Relaxed point defects in InZnGaO4 (P21/m)

Each is one defect in a periodic cell, named by the atoms that it adds and removes. Nearby atoms may have rearranged, and its site needn't be the most stable one. Unless it was free, the lattice is the bulk crystal's, which may come from another functional.

O in place of one In atom (Ga12In11O49Zn12, charge -4, atomic moments summing to 0.9 μB), loosely relaxed in r2SCAN:
84
Lattice="3.8414 3.2881 8.6147 1.9397 6.5762 -8.6229 -5.7811 9.8643 0.0082" pbc="T T T"
O 1.207 7.365 -7.611
O -1.452 12.31 -7.601
Ga 1.445 7.404 -5.806
Ga 1.288 10.652 -5.666
Zn -1.556 12.319 -5.594
Ga -4.267 14.035 -5.646
Zn -1.447 15.656 -5.62
O 0.48 12.319 -5.402
O 0.602 5.778 -5.31
O 0.507 8.981 -5.304
O -2.586 10.659 -5.295
O -2.491 14.011 -5.28
O -2.584 17.262 -5.259
O -1.417 8.983 -3.411
O -1.395 12.342 -3.419
O -1.319 15.621 -3.4
O 1.405 4.164 -3.29
O 1.179 10.662 -3.293
O 1.31 7.396 -3.206
Zn 3.37 7.395 -3.125
Zn -2.47 10.668 -3.074
Zn -2.39 13.997 -3.061
Ga 0.461 5.738 -2.991
Ga 0.369 9.009 -3.009
Ga 0.462 15.54 -2.975
Ga 0.362 12.29 -2.936
O 0.357 2.677 -1.203
O 3.284 10.646 -1.191
O -2.118 10.702 -1.181
O 0.419 5.725 -1.091
O -2.399 7.346 -1.114
O 3.367 7.343 -1.125
O 0.443 9.022 -1.095
O 0.471 12.299 -1.06
O 0.44 15.56 -1.077
O -2.414 13.961 -1.046
In 4.35 9.027 -0.162
In 1.438 7.389 -0.099
In -1.562 9.06 -0.057
In 1.45 4.012 0.024
In -1.501 5.724 -0.05
In -4.323 7.449 -0.03
In 1.461 10.65 0.008
In -1.527 12.283 0.024
In 1.476 13.946 -0.001
In -1.499 15.571 0.037
O 2.305 5.811 0.967
O -0.486 7.365 1.019
O 2.425 8.984 0.988
O 2.427 12.294 1.019
O -0.378 13.926 1.027
O -0.552 4.073 1.059
O -3.256 8.83 1.111
O -0.445 10.63 1.099
O -3.369 12.292 1.088
O -0.508 17.242 1.066
O -2.419 13.929 2.484
Ga -0.495 7.316 2.903
Zn 2.357 5.638 3.022
Zn 2.436 8.912 2.991
Ga -0.374 10.521 2.997
Zn 2.304 12.3 3.029
Ga -0.606 13.909 2.989
Zn -3.43 12.359 3.061
O 1.296 7.319 3.322
O -1.317 8.942 3.315
O 1.429 10.555 3.29
O 1.059 4.09 3.445
O -1.237 15.752 3.425
O -1.134 12.09 3.488
O 2.503 2.442 5.155
O 2.493 5.7 5.184
O 2.517 8.937 5.222
O -0.632 7.302 5.331
O -0.643 13.948 5.275
O -0.508 10.514 5.35
Zn 1.375 4.069 5.451
Zn 1.421 7.314 5.497
Zn 1.474 10.583 5.518
Ga -1.448 12.222 5.518
Ga 4.312 5.772 5.558
O -1.581 12.07 7.377
O 1.385 7.37 7.502
In 2.396 5.691 8.467

Zn in place of one O atom (Ga12In12O47Zn13, charge +2), loosely relaxed in r2SCAN:
84
Lattice="3.8414 3.2881 8.6147 1.9397 6.5762 -8.6229 -5.7811 9.8643 0.0082" pbc="T T T"
In -2.4 13.965 -8.541
O 1.6 7.415 -7.637
O -1.434 12.322 -7.553
Zn -1.453 9.017 -5.552
Ga 1.457 10.677 -5.639
Zn -1.427 12.306 -5.55
Ga -4.304 13.993 -5.57
Ga 1.458 7.404 -5.417
Zn -1.372 15.472 -5.416
O 0.563 5.769 -5.337
O 0.572 9.042 -5.33
O 0.596 12.316 -5.292
O -2.493 13.944 -5.279
O -2.516 10.677 -5.21
O 1.365 4.154 -3.364
O 1.416 7.403 -3.357
O -1.294 9 -3.358
O -1.319 12.358 -3.353
O -1.374 15.665 -3.369
O 1.364 10.675 -3.304
Zn -2.312 10.668 -3.148
Ga 0.481 12.323 -3.008
Zn -2.396 13.956 -3.019
Ga 0.467 5.761 -2.94
Zn 3.387 7.398 -2.88
Ga 0.479 9.058 -2.942
O 0.453 2.604 -1.158
O -2.306 10.675 -1.139
O 0.496 12.319 -1.087
O 0.448 15.611 -1.065
O 0.508 5.789 -1.048
O -2.462 7.437 -1.024
O 3.35 7.407 -0.966
O 0.496 9.028 -1.043
O 3.395 10.666 -1.049
O -2.445 13.958 -1.024
In -4.343 10.66 -0.686
In -1.455 12.314 -0.059
In -1.481 5.764 -0.045
In -1.466 9.046 0.009
In 1.482 10.693 0.041
In 1.492 13.967 -0.016
In -1.48 15.611 0.004
In 1.457 4.111 0.078
In 1.464 7.405 0.127
In 4.317 9.054 0.073
O -3.457 9.184 1.006
O -0.476 13.957 1.044
O -0.491 4.118 1.071
O 2.435 5.729 1.11
O -0.505 7.392 1.095
O 2.411 9.068 1.104
O -0.503 10.708 1.099
O -3.399 12.216 1.059
O 2.423 12.34 1.06
O -0.489 17.239 1.132
Zn -4.3 10.69 1.97
Ga -0.417 13.993 2.897
Ga -0.461 7.377 3.015
Ga -0.474 10.678 3.017
Zn 2.386 5.787 3.096
Zn 2.374 9.07 3.108
Zn -3.288 12.525 3.148
O 1.315 4.144 3.325
O -1.364 9.021 3.261
O 1.331 7.422 3.365
O 1.314 10.697 3.377
O -1.303 12.395 3.382
O -1.295 15.58 3.399
O 2.44 2.401 5.162
O 2.486 5.746 5.225
O -0.61 7.411 5.306
O 2.523 9.06 5.3
O -0.612 10.64 5.255
Ga 4.29 5.8 5.517
Zn 1.447 7.411 5.544
Ga -1.518 12.259 5.543
Zn 1.439 4.118 5.585
Zn 1.44 10.689 5.574
O -0.615 13.949 5.616
Ga -1.491 9.03 5.665
O 1.433 7.403 7.54
O -1.558 12.172 7.47
In 2.38 5.757 8.595

Zn in place of one O atom (Ga12In12O47Zn13, charge +4), loosely relaxed in r2SCAN:
84
Lattice="3.8414 3.2881 8.6147 1.9397 6.5762 -8.6229 -5.7811 9.8643 0.0082" pbc="T T T"
In 0.467 9.109 -8.574
O 1.508 7.431 -7.661
O -1.477 12.35 -7.517
Ga 1.499 7.408 -5.823
Zn -1.441 15.592 -5.772
Ga -4.297 14.048 -5.67
Zn -1.406 9.004 -5.465
Ga 1.51 10.655 -5.51
Zn -1.437 12.304 -5.545
O -2.444 17.309 -5.485
O -2.492 14.026 -5.283
O 0.641 5.841 -5.249
O 0.692 8.962 -5.229
O -2.487 10.66 -5.162
O 0.603 12.293 -5.206
Zn 3.498 7.619 -3.61
O 1.344 4.102 -3.369
O -1.228 8.957 -3.317
O 1.383 10.639 -3.297
O -1.294 12.349 -3.305
Zn -2.368 13.903 -3.219
Ga 0.395 5.741 -3.12
Zn -2.321 10.651 -3.118
O 1.582 7.301 -3.023
Ga 0.515 12.309 -3.002
O -1.533 15.761 -3.031
Ga 0.558 8.979 -2.881
Ga 0.369 15.637 -2.894
O 4.371 9.02 -2.749
Zn 2.612 5.997 -1.754
O -2.387 10.72 -1.16
O 0.458 2.526 -1.054
O 0.603 5.784 -1.098
O -2.393 7.352 -1.099
O 3.331 10.847 -1.068
O 0.535 12.34 -1.08
O 0.539 8.992 -0.956
O -2.427 14.182 -1.029
O 0.416 15.565 -0.97
In 4.4 9.186 -0.275
In -1.488 9.053 -0.13
In -4.255 10.725 -0.064
In -1.411 12.32 -0.146
In -1.506 5.773 0.039
In -4.29 7.395 -0.048
In 1.423 4.128 0.092
In 1.489 10.71 0.086
In 1.501 13.946 0.103
In -1.291 15.507 0.476
In 1.257 7.511 0.57
O -3.357 9.068 0.944
O -3.283 12.373 0.921
O 2.452 5.851 0.981
O 2.624 9.042 0.961
O -0.519 17.422 0.974
O -0.512 10.656 1.089
O -0.455 4.157 1.17
O -0.735 7.423 1.187
O 2.455 12.325 1.155
O -0.424 13.751 1.198
Zn -3.33 12.414 2.826
O -1.316 15.65 2.948
O 1.279 7.458 2.954
Zn 2.399 9.105 3.048
Ga -0.535 10.659 3.004
Zn 2.394 5.813 3.105
Ga -0.575 7.422 3.146
Ga -0.459 13.939 3.145
O 1.419 4.08 3.397
O -1.499 9.064 3.448
O 1.269 10.683 3.354
O -1.456 12.295 3.465
O 2.507 5.865 5.164
O 2.459 8.999 5.173
O -0.691 14.052 5.219
O -0.58 7.445 5.295
O -0.64 10.66 5.384
Zn 1.412 10.668 5.532
Zn 1.469 4.192 5.567
Ga -1.477 12.337 5.598
Ga 4.268 5.808 5.705
Zn 1.413 7.43 5.675
O -1.329 12.38 7.503
O 1.441 7.434 7.622

Zn in place of one O atom (Ga12In12O47Zn13, charge +3, atomic moments summing to 0.7 μB), loosely relaxed in r2SCAN:
84
Lattice="3.8414 3.2881 8.6147 1.9397 6.5762 -8.6229 -5.7811 9.8643 0.0082" pbc="T T T"
In 0.456 9.081 -8.59
O 1.477 7.39 -7.685
O -1.457 12.346 -7.518
Ga 1.485 7.396 -5.844
Zn -1.438 15.59 -5.742
Ga -4.284 14.043 -5.623
Zn -1.41 9.012 -5.48
Ga 1.493 10.645 -5.531
Zn -1.44 12.318 -5.538
O -2.455 17.313 -5.513
O 0.67 8.957 -5.266
O -2.476 14.023 -5.251
O 0.65 5.838 -5.231
O -2.489 10.665 -5.175
O 0.604 12.296 -5.219
Zn 3.491 7.616 -3.63
O 1.335 4.084 -3.376
O -1.233 8.97 -3.321
O 1.354 10.642 -3.306
O -1.307 12.364 -3.301
Zn -2.384 13.945 -3.154
Ga 0.443 5.743 -3.071
O 1.57 7.326 -3.06
Zn -2.318 10.66 -3.117
O -1.49 15.76 -3.118
Ga 0.504 12.318 -3.011
Ga 0.552 8.978 -2.878
Ga 0.383 15.641 -2.907
Zn 2.781 6.264 -1.624
O -2.397 10.711 -1.154
O 0.446 2.502 -1.07
O 0.592 5.789 -1.091
O -2.394 7.354 -1.093
O 3.311 10.804 -1.071
O 0.523 12.347 -1.088
O -2.454 14.205 -1.061
O 0.536 8.997 -0.958
O 0.424 15.575 -0.982
In 4.348 9.093 -0.297
In -1.429 12.34 -0.162
In -1.476 9.052 -0.115
In -4.277 10.703 -0.056
In 1.417 4.124 0.038
In -1.486 5.76 0.026
In -4.291 7.39 -0.03
In 1.472 10.708 0.087
In 1.488 13.959 0.092
In -1.338 15.552 0.475
In 1.322 7.473 0.552
O -3.301 12.366 0.905
O -3.347 9.061 0.959
O 2.592 9.072 1.02
O -0.478 17.414 1.035
O 2.4 5.741 1.107
O -0.518 10.679 1.086
O 2.437 12.331 1.136
O -0.463 4.13 1.154
O -0.685 7.41 1.165
O -0.446 13.791 1.179
Zn -3.338 12.423 2.81
O 1.294 7.457 2.997
Ga -0.522 10.666 2.997
O -1.318 15.65 2.995
Zn 2.374 5.78 3.144
Ga -0.555 7.42 3.119
Zn 2.41 9.103 3.079
Ga -0.462 13.946 3.13
O 1.388 4.049 3.428
O -1.47 9.063 3.411
O 1.277 10.692 3.364
O -1.453 12.301 3.441
O 2.495 5.851 5.183
O 2.495 9.01 5.197
O -0.675 14.038 5.221
O -0.575 7.443 5.287
O -0.625 10.662 5.364
Zn 1.427 10.671 5.534
Zn 1.444 4.175 5.564
Ga -1.468 12.332 5.594
Ga 4.267 5.791 5.687
Zn 1.425 7.447 5.664
O 2.45 2.462 5.796
O -1.348 12.354 7.503
O 1.436 7.423 7.613

Zn in place of one Ga atom (Ga11In12O48Zn13, charge -1), loosely relaxed in r2SCAN:
84
Lattice="3.8414 3.2881 8.6147 1.9397 6.5762 -8.6229 -5.7811 9.8643 0.0082" pbc="T T T"
In -2.365 13.973 -8.565
O 1.451 7.388 -7.639
O -1.408 12.325 -7.549
Zn 1.457 7.397 -5.657
Ga 1.458 10.692 -5.63
Ga -4.32 13.978 -5.622
Zn -1.444 9.04 -5.535
Zn -1.448 12.332 -5.539
Zn -1.458 15.628 -5.543
O -2.512 10.688 -5.266
O 0.594 12.35 -5.317
O -2.514 13.972 -5.276
O 0.54 5.681 -5.241
O 0.545 9.119 -5.234
O -2.449 17.26 -5.216
O -1.328 12.328 -3.351
O 1.371 4.089 -3.278
O -1.357 9.041 -3.307
O 1.356 10.717 -3.272
O -1.315 15.597 -3.321
O 1.35 7.398 -3.172
Ga 0.47 5.749 -3.052
Zn 3.385 7.397 -3.131
Ga 0.469 9.048 -3.054
Zn -2.39 10.689 -3.06
Zn -2.388 13.973 -3.071
Ga 0.468 12.341 -2.977
O 0.489 2.474 -1.081
O 0.475 5.729 -1.092
O -2.432 7.392 -1.059
O 3.39 7.402 -1.092
O 0.463 9.073 -1.094
O -2.436 10.702 -1.052
O 3.337 10.696 -1.085
O 0.466 12.345 -1.058
O -2.414 13.975 -1.056
O 0.497 15.617 -1.064
In -1.464 5.748 -0.054
In 1.471 7.403 -0.054
In -1.472 9.044 -0.057
In 4.312 9.051 -0.063
In 1.467 4.116 0.025
In 1.465 10.682 0.023
In -1.481 12.336 -0.015
In 4.311 12.316 -0.034
In 1.475 13.971 0.046
In -1.471 15.626 -0.043
In -4.323 10.688 0.059
O 2.414 5.772 1.043
O -0.474 7.399 1.048
O 2.409 9.027 1.035
O -0.488 4.109 1.073
O -3.346 9.04 1.067
O -0.49 10.688 1.077
O -3.365 12.344 1.075
O 2.411 12.322 1.066
O -0.483 13.983 1.078
O -0.48 17.262 1.071
Ga -0.46 7.399 2.962
Zn 2.401 9.032 3.048
Ga -0.465 10.68 2.996
Ga -0.468 13.975 2.997
Zn 2.385 5.758 3.055
Zn -3.407 12.322 3.088
O 1.323 4.119 3.347
O -1.339 9.032 3.304
O 1.337 10.677 3.342
O -1.341 12.329 3.302
O -1.352 15.611 3.302
O 1.327 7.398 3.352
O 2.524 2.488 5.289
O 2.52 5.757 5.258
O -0.584 7.397 5.335
O 2.49 9.035 5.307
O -0.589 10.679 5.301
O -0.587 13.973 5.311
Zn 1.451 4.118 5.539
Zn 1.452 7.391 5.542
Zn 1.453 10.676 5.542
Ga 4.315 5.753 5.625
Ga -1.462 9.036 5.637
Ga -1.462 12.326 5.628
O -1.431 12.31 7.537
O 1.416 7.382 7.559

Zn in place of one In atom (Ga12In11O48Zn13, charge -1), relaxed in r2SCAN:
84
Lattice="3.8414 3.2881 8.6147 1.9397 6.5762 -8.6229 -5.7811 9.8643 0.0082" pbc="T T T"
O 1.472 7.397 -7.564
O -1.424 12.347 -7.554
Ga 1.486 7.398 -5.683
Ga 1.468 10.685 -5.631
Ga -4.313 13.978 -5.622
Zn -1.463 15.639 -5.584
Zn -1.452 9.048 -5.543
Zn -1.456 12.336 -5.542
O 0.596 5.764 -5.311
O 0.598 9.036 -5.309
O -2.512 10.691 -5.284
O 0.595 12.335 -5.319
O -2.513 13.985 -5.261
O -2.524 17.263 -5.205
O -1.334 9.05 -3.362
O -1.327 12.332 -3.362
O 1.346 4.105 -3.315
O 1.338 7.398 -3.265
O 1.341 10.69 -3.302
O -1.321 15.617 -3.343
Zn 3.397 7.404 -3.083
Zn -2.385 13.98 -3.073
Ga 0.471 5.751 -2.988
Ga 0.463 9.041 -2.989
Zn -2.401 10.693 -3.044
Ga 0.465 12.334 -2.977
O 0.487 2.45 -1.07
O 0.481 5.737 -1.069
O -2.417 7.394 -1.072
O 3.37 7.406 -1.069
O 0.469 9.047 -1.07
O -2.443 10.692 -1.067
O 3.348 10.687 -1.079
O 0.472 12.334 -1.063
O -2.419 13.979 -1.066
O 0.492 15.629 -1.067
In 1.47 4.057 0.035
In -1.476 5.755 -0.035
In -4.309 7.45 0.045
In 1.472 7.395 0.019
In -1.516 9.069 -0.036
In 4.349 9.063 -0.048
Zn -4.28 10.686 0.049
In 1.472 10.685 0.034
In -1.517 12.308 -0.019
In 1.472 13.978 0.044
In -1.473 15.617 -0.031
O -0.494 4.117 1.079
O 2.407 5.741 1.054
O -0.488 7.407 1.064
O 2.432 9.037 1.054
O -3.375 9.079 1.062
O -0.471 10.681 1.077
O -3.386 12.293 1.064
O 2.432 12.328 1.061
O -0.488 13.967 1.072
O -0.488 17.258 1.077
Ga -0.47 7.402 2.978
Ga -0.472 10.688 2.994
Zn -3.399 12.315 3.047
Ga -0.477 13.975 3
Zn 2.387 5.748 3.067
Zn 2.394 9.043 3.059
O 1.327 7.399 3.343
O -1.348 9.041 3.309
O 1.331 10.684 3.348
O -1.353 12.325 3.279
O -1.356 15.626 3.278
O 1.324 4.104 3.357
O 2.525 2.472 5.263
O 2.519 5.755 5.255
O -0.588 7.399 5.325
O 2.513 9.039 5.261
O -0.592 10.694 5.309
O -0.597 13.976 5.263
Zn 1.459 4.105 5.54
Zn 1.457 7.394 5.546
Zn 1.455 10.689 5.537
Ga -1.467 9.047 5.638
Ga 4.315 5.745 5.66
Ga -1.467 12.343 5.675
O 1.423 7.389 7.557
O -1.443 12.349 7.559
In 2.405 5.732 8.579

Ga in place of one O atom (Ga13In12O47Zn12, charge +1), loosely relaxed in r2SCAN:
84
Lattice="3.8414 3.2881 8.6147 1.9397 6.5762 -8.6229 -5.7811 9.8643 0.0082" pbc="T T T"
O -1.458 12.36 -7.579
O 1.528 7.441 -7.524
Ga 1.472 10.612 -5.651
Zn -1.402 12.322 -5.569
Ga -4.271 14.048 -5.578
Ga 1.624 7.423 -5.542
Zn -1.462 9 -5.544
O 0.589 5.8 -5.31
O 0.558 9.015 -5.279
O 0.616 12.265 -5.298
O -2.446 10.711 -5.238
O -2.44 14.016 -5.238
O -1.452 15.861 -3.357
O 1.343 4.137 -3.319
O -1.361 9.028 -3.324
O 1.355 10.664 -3.285
O -1.324 12.384 -3.335
O 1.308 7.4 -3.173
Zn -2.392 10.707 -3.129
Zn -2.375 14.045 -3.108
Ga 0.415 5.758 -2.986
Ga 0.428 9.056 -2.978
Ga 0.477 12.306 -3.008
Zn 3.139 7.408 -2.55
O 0.435 2.5 -1.132
O 0.459 5.792 -1.061
O -2.43 7.35 -1.129
O 3.371 10.635 -1.053
O -2.436 10.7 -1.149
O 0.499 12.32 -1.087
O -2.391 14.069 -1.112
O 0.401 15.578 -1.118
O 0.502 9.034 -1.044
O 3.335 7.41 -0.731
In -1.471 9.034 -0.18
In -1.457 12.343 -0.179
In 1.44 4.148 -0.104
In -4.352 10.692 -0.129
In -1.497 5.741 -0.034
In 4.298 12.317 -0.03
In 1.469 13.971 0.01
In 1.447 10.687 0.054
In -1.463 15.595 0.129
In 1.409 7.399 0.239
In 4.317 9.092 0.162
O -3.399 9.012 0.84
O -3.37 12.36 0.858
O -0.576 10.688 1.042
O -0.48 4.095 1.064
O 2.385 5.661 1.135
O -0.561 7.388 1.1
O 2.406 12.332 1.062
O -0.471 13.947 1.089
O -0.412 17.271 1.123
O 2.374 9.098 1.152
Zn -3.112 8.687 2.664
Zn -3.129 12.715 2.684
Ga -0.41 7.306 3.024
Ga -0.612 10.688 2.953
Ga -0.38 14.048 3.004
Zn 2.404 5.745 3.127
Zn 2.358 9.108 3.131
O 1.375 7.381 3.32
O -1.3 12.46 3.35
O -1.297 15.665 3.319
O 1.342 4.045 3.375
O -1.288 8.918 3.357
O 1.201 10.719 3.359
Ga -3.701 10.683 3.77
O 2.376 2.242 5.238
O 2.48 5.706 5.236
O 2.471 9.03 5.239
O -0.611 7.387 5.324
O -0.675 10.684 5.32
O -0.638 13.978 5.339
Zn 1.378 10.683 5.488
Zn 1.432 4.042 5.558
Ga 4.287 5.771 5.574
Zn 1.436 7.377 5.55
Ga -1.533 9.033 5.581
Ga -1.547 12.33 5.572
O 1.414 7.38 7.548
O -1.573 12.331 7.488
In -0.52 10.649 8.475

Ga in place of one O atom (Ga13In12O47Zn12, charge +3), loosely relaxed in r2SCAN:
84
Lattice="3.8414 3.2881 8.6147 1.9397 6.5762 -8.6229 -5.7811 9.8643 0.0082" pbc="T T T"
In -2.414 13.96 -8.542
O -1.436 12.332 -7.554
O 1.635 7.41 -7.534
Zn -1.466 9.03 -5.562
Ga 1.457 10.69 -5.642
Zn -1.422 12.312 -5.552
Ga -4.312 13.977 -5.571
Ga 1.34 7.404 -5.417
Zn -1.334 15.42 -5.375
O 0.547 5.747 -5.341
O 0.56 9.064 -5.341
O 0.596 12.321 -5.291
O -2.502 13.949 -5.291
O -2.51 10.687 -5.216
O 1.361 4.151 -3.36
O 1.42 7.402 -3.395
O -1.282 8.999 -3.36
O -1.312 12.375 -3.355
O -1.376 15.66 -3.359
O 1.377 10.678 -3.307
Zn -2.281 10.676 -3.17
Ga 0.492 12.332 -3.015
Zn -2.409 13.951 -3.006
Ga 0.462 5.76 -2.934
Zn 3.383 7.394 -2.874
Ga 0.488 9.065 -2.936
O 0.453 2.581 -1.15
O -2.274 10.672 -1.149
O 0.515 12.316 -1.093
O 0.438 15.608 -1.057
O 0.505 5.794 -1.048
O 3.346 7.394 -0.963
O -2.481 7.469 -1.008
O 0.517 9.025 -1.044
O 3.437 10.663 -1.027
O -2.464 13.923 -1.004
In -4.31 10.652 -0.778
In -1.428 12.308 -0.07
In -1.487 5.778 -0.047
In -1.441 9.045 0.004
In 1.497 10.692 0.04
In 1.494 13.968 -0.015
In -1.489 15.595 0.008
In 1.442 4.112 0.075
In 1.465 7.399 0.139
In 4.317 9.038 0.076
O -3.504 9.25 1.017
O -0.478 13.945 1.043
O -0.492 4.116 1.067
O 2.431 5.713 1.111
O -0.508 7.395 1.097
O 2.419 9.068 1.105
O -0.503 10.707 1.092
O -3.45 12.139 1.085
O 2.434 12.34 1.054
O -0.493 17.237 1.13
Ga -4.318 10.679 1.955
Ga -0.408 13.995 2.893
Ga -0.455 7.379 3.02
Ga -0.466 10.68 3.011
Zn 2.384 5.791 3.097
Zn 2.354 9.071 3.109
O -1.36 9.027 3.244
Zn -3.247 12.584 3.165
O 1.314 4.143 3.312
O 1.334 7.42 3.365
O 1.316 10.707 3.375
O -1.298 12.395 3.373
O -1.3 15.573 3.397
O 2.435 2.394 5.156
O 2.479 5.742 5.228
O -0.607 7.423 5.296
O 2.52 9.071 5.302
O -0.613 10.639 5.256
Ga 4.281 5.8 5.508
Zn 1.449 7.417 5.544
Ga -1.523 12.251 5.539
Zn 1.44 4.117 5.604
Zn 1.441 10.701 5.577
O -0.61 13.944 5.593
Ga -1.489 9.031 5.681
O 1.434 7.414 7.539
O -1.564 12.184 7.476
In 2.382 5.771 8.59

Ga in place of one O atom (Ga13In12O47Zn12, charge +5), loosely relaxed in r2SCAN:
84
Lattice="3.8414 3.2881 8.6147 1.9397 6.5762 -8.6229 -5.7811 9.8643 0.0082" pbc="T T T"
In -2.406 14.005 -8.306
O 1.583 7.409 -7.894
O -1.508 12.213 -7.473
Ga 1.602 7.391 -6.084
Zn -1.552 12.415 -5.491
Ga -4.428 14.064 -5.523
Zn -1.463 15.688 -5.517
O 0.48 6.013 -5.402
O 0.44 8.735 -5.361
Ga 1.347 10.556 -5.431
O 0.564 12.344 -5.295
O -2.606 14.076 -5.321
O -2.545 10.644 -5.229
O 3.133 7.441 -5.12
Ga -0.63 7.385 -4.372
O 1.181 4.174 -3.409
O 1.039 10.642 -3.368
O -1.445 12.405 -3.406
O -1.286 15.587 -3.434
O -1.393 8.76 -3.311
O -1.225 6.016 -3.236
Zn -2.479 10.732 -3.24
Zn 3.5 7.382 -3.132
Ga 0.381 12.43 -3.143
Zn -2.504 14.061 -3.028
O -4.358 10.662 -2.805
Zn -2.551 7.329 -2.456
Ga -0.111 4.909 -2.259
Ga -0.242 9.759 -2.326
O -1.849 10.519 -1.263
O 0.52 2.764 -1.209
O 3.302 7.321 -1.215
O 3.361 10.692 -1.207
O 0.536 12.35 -1.221
O 0.53 15.711 -1.12
O -2.457 13.973 -1.044
O 0.482 9.011 -0.87
O 0.48 5.687 -0.755
O -2.368 7.406 -0.615
In 4.363 9.004 -0.295
In -4.223 10.667 -0.343
In 1.493 14.05 -0.216
In -1.387 12.336 -0.13
In -1.465 15.625 -0.078
In 1.522 7.346 0.027
In 1.55 10.726 -0.002
In 1.531 4.055 0.298
In -1.438 5.744 0.425
In -1.404 9.063 0.428
O 2.513 12.476 0.747
O 2.546 9.031 0.839
O -0.419 13.984 0.936
O -3.282 12.147 0.991
O -3.421 9.236 1.103
O -0.599 17.292 1.134
O 2.509 5.749 1.168
O -0.326 7.393 1.249
O -0.339 10.829 1.153
O -0.53 3.95 1.258
Zn 2.354 12.556 2.621
Zn 2.351 8.82 2.675
Ga -0.446 13.974 2.769
Zn 2.361 5.653 3.128
Ga -0.445 7.424 3.128
Ga -0.283 10.74 3.085
O 1.644 10.691 3.096
Zn -3.337 12.261 3.059
O -1.288 9.126 3.211
O 1.249 3.991 3.427
O -1.236 12.392 3.406
O -1.268 15.525 3.419
O 1.394 7.409 3.455
O 2.513 5.713 5.234
O -0.415 10.656 5.202
O -3.176 12.294 5.247
O -0.591 7.458 5.258
Ga 4.347 5.67 5.442
Zn 1.395 7.346 5.446
Zn 1.432 4.026 5.478
Ga -1.458 9.104 5.6
Ga -1.385 12.284 5.564
O 1.851 7.62 7.356
O -1.371 12.145 7.498
In 2.458 5.777 8.354

Ga in place of one O atom (Ga13In12O47Zn12, charge +2, atomic moments summing to 0.7 μB), loosely relaxed in r2SCAN:
84
Lattice="3.8414 3.2881 8.6147 1.9397 6.5762 -8.6229 -5.7811 9.8643 0.0082" pbc="T T T"
O -1.459 12.365 -7.569
O 1.545 7.446 -7.535
Ga 1.474 10.641 -5.659
Ga 1.563 7.423 -5.608
Zn -1.445 9.004 -5.555
Zn -1.423 12.3 -5.56
Ga -4.277 14.018 -5.568
O 0.615 5.8 -5.329
O 0.587 9.02 -5.3
O 0.6 12.28 -5.307
O -2.467 10.683 -5.235
O -2.454 13.995 -5.205
Ga -1.813 17.265 -4.789
O -1.46 15.877 -3.374
O 1.335 4.134 -3.323
O -1.327 9.024 -3.336
O 1.349 10.675 -3.293
O -1.328 12.377 -3.328
O 1.374 7.399 -3.249
Zn -2.386 10.692 -3.14
Zn -2.381 14.034 -3.094
Ga 0.436 5.768 -2.979
Ga 0.459 9.051 -2.978
Ga 0.476 12.321 -3.015
Zn 3.15 7.403 -2.481
O -2.424 10.693 -1.166
O 0.442 2.491 -1.149
O 0.477 5.816 -1.061
O -2.431 7.359 -1.126
O 0.523 9.011 -1.051
O 3.394 10.627 -1.058
O 0.512 12.329 -1.096
O -2.384 14.076 -1.104
O 0.397 15.581 -1.096
O 3.338 7.397 -0.681
In -1.464 9.038 -0.179
In -1.452 12.336 -0.184
In 1.445 4.138 -0.115
In -4.334 10.693 -0.148
In 4.303 12.328 -0.055
In -1.495 5.75 -0.031
In 1.468 10.687 0.03
In 1.473 13.969 0.027
In 4.319 9.083 0.17
In -1.461 15.588 0.169
In 1.414 7.4 0.277
O -3.393 9.039 0.857
O -3.362 12.341 0.861
O -0.544 10.685 1.027
O -0.471 4.103 1.054
O -0.575 7.408 1.107
O 2.427 12.329 1.056
O -0.475 13.921 1.103
O -0.397 17.27 1.14
O 2.372 5.639 1.151
O 2.382 9.112 1.164
Zn -3.16 8.638 2.659
Zn -3.164 12.76 2.667
Ga -0.541 10.686 2.929
Ga -0.455 7.347 3.033
Ga -0.407 14.001 3.021
Zn 2.382 5.764 3.137
Zn 2.369 9.099 3.137
O 1.338 7.403 3.307
O -1.355 8.99 3.326
O -1.358 12.388 3.327
O -1.313 15.639 3.311
O 1.333 4.055 3.403
O 1.238 10.722 3.371
O 2.366 2.221 5.231
O 2.467 5.721 5.235
O 2.497 9.037 5.229
O -0.63 7.42 5.286
O -0.664 10.678 5.318
O -0.659 13.95 5.309
Zn 1.43 7.4 5.548
Zn 1.401 10.689 5.495
Zn 1.428 4.051 5.563
Ga 4.278 5.765 5.559
Ga -1.542 9.05 5.616
Ga -1.555 12.305 5.592
O 1.41 7.398 7.542
O -1.571 12.326 7.497
In -0.51 10.658 8.494
